Relaxed crystal structures

La3Mg7Sn4 (C2/m), relaxed in r2SCAN+rVV10:
{"group": "C2/m", "cell": {"a": 17.474, "b": 4.671, "c": 10.848, "beta": 124.81}, "sites": [["La", "2a", 0, 0, 0], ["La", "4i", 0.3085, 0, 0.3046], ["Mg", "2c", 0, 0, 0.5], ["Mg", "4i", 0.1551, 0, 0.4318], ["Mg", "4i", 0.3209, 0, 0.9776], ["Mg", "4i", 0.4921, 0, 0.6897], ["Sn", "4i", 0.1196, 0, 0.8404], ["Sn", "4i", 0.3464, 0, 0.7355]]}

Mg4NiRh (I422), relaxed in r2SCAN+rVV10:
{"group": "I422", "cell": {"a": 6.162, "c": 5.512}, "sites": [["Mg", "8j", 0.3191, 0.8191, 0.25], ["Ni", "2a", 0, 0, 0], ["Rh", "2b", 0, 0, 0.5]]}

LaMg5Ga2 (Immm), relaxed in r2SCAN+rVV10:
{"group": "Immm", "cell": {"a": 4.351, "b": 8.158, "c": 10.302}, "sites": [["La", "2a", 0, 0, 0], ["Mg", "2d", 0.5, 0, 0.5], ["Mg", "8l", 0, 0.1824, 0.3442], ["Ga", "4j", 0.5, 0, 0.2315]]}

LaMg5Ga2 (Amm2), relaxed in r2SCAN+rVV10:
{"group": "Amm2", "cell": {"a": 4.654, "b": 5.921, "c": 13.257}, "sites": [["La", "2a", 0, 0, 0], ["Ga", "2a", 0, 0, 0.4306], ["Mg", "4d", 0, 0.2513, 0.2297], ["Ga", "2b", 0.5, 0, 0.16], ["Mg", "2b", 0.5, 0, 0.5814], ["Mg", "4e", 0.5, 0.2541, 0.8615]]}

ScMg5Ga2 (Immm), relaxed in r2SCAN+rVV10:
{"group": "Immm", "cell": {"a": 4.226, "b": 8.305, "c": 9.594}, "sites": [["Sc", "2a", 0, 0, 0], ["Mg", "2d", 0.5, 0, 0.5], ["Mg", "8l", 0, 0.1789, 0.3388], ["Ga", "4j", 0.5, 0, 0.2055]]}

LaMg7 (Immm), relaxed in r2SCAN+rVV10:
{"group": "Immm", "cell": {"a": 3.283, "b": 9.993, "c": 12.101}, "sites": [["La", "2a", 0, 0, 0], ["Mg", "2d", 0.5, 0, 0.5], ["Mg", "8l", 0, 0.2279, 0.3671], ["Mg", "4j", 0.5, 0, 0.2509]]}

La4Mg3Sn (R-3m), relaxed in r2SCAN+rVV10:
{"group": "R-3m", "cell": {"a": 5.58, "c": 27.424}, "sites": [["La", "6c", 0, 0, 0.1265], ["La", "6c", 0, 0, 0.3767], ["Mg", "3a", 0, 0, 0], ["Mg", "6c", 0, 0, 0.2551], ["Sn", "3b", 0, 0, 0.5]]}

MgRuGe (P4/nmm), relaxed in r2SCAN+rVV10:
{"group": "P4/nmm", "origin": 2, "cell": {"a": 4.132, "c": 5.999}, "sites": [["Mg", "2c", 0.25, 0.25, 0.3143], ["Ru", "2a", 0.75, 0.25, 0], ["Ge", "2c", 0.25, 0.25, 0.7724]]}

MgRuGe (Pnma), relaxed in r2SCAN+rVV10:
{"group": "Pnma", "cell": {"a": 6.735, "b": 4.031, "c": 7.133}, "sites": [["Mg", "4c", 0.0122, 0.25, 0.6662], ["Ru", "4c", 0.1524, 0.25, 0.0482], ["Ge", "4c", 0.793, 0.25, 0.1338]]}

Mg4NiRh (P6222), relaxed in r2SCAN+rVV10:
{"group": "P6_222", "cell": {"a": 5.245, "c": 13.085}, "sites": [["Ni", "3b", 0, 0, 0.5], ["Rh", "3d", 0.5, 0, 0.5], ["Mg", "6f", 0.5, 0, 0.1168], ["Mg", "6i", 0.1642, 0.3284, 0]]}
